Relaxed surfaces of HfCaGe2S6 (R3)

Miller indices refer to the conventional cell with roughly a = 6.4 Å, c = 20.4 Å. A slab's termination, or an adsorbate's site, needn't be the most stable one. Unless it was free, the lattice is the bulk crystal's, which may come from another functional.

A (0001) slab (2 Ca, 4 Ge, 2 Hf and 12 S atoms), relaxed in r2SCAN with the first 8 atoms held:
20
Lattice="6.5064 0 0 -3.2532 5.6347 0 0 0 24.8927" pbc="T T F"
Ge 0 3.756 10.327
S -0.916 1.772 10.803
S 2.176 3.956 10.803
S -1.261 5.542 10.803
S 1.087 2.101 14.09
S -1.977 3.643 14.09
S 0.891 5.525 14.09
Ge 3.253 1.878 14.582
S 0.89 1.771 7.506
S -2.165 3.978 7.506
S 1.275 5.52 7.506
Ge 0 3.756 8.005
Ca 3.253 1.878 9.126
Hf 0 0 9.166
Ca 0 0 15.728
Hf 0 3.756 15.747
Ge 3.253 1.878 16.902
S -1.084 2.086 17.391
S 1.988 3.653 17.391
S -0.905 5.53 17.391
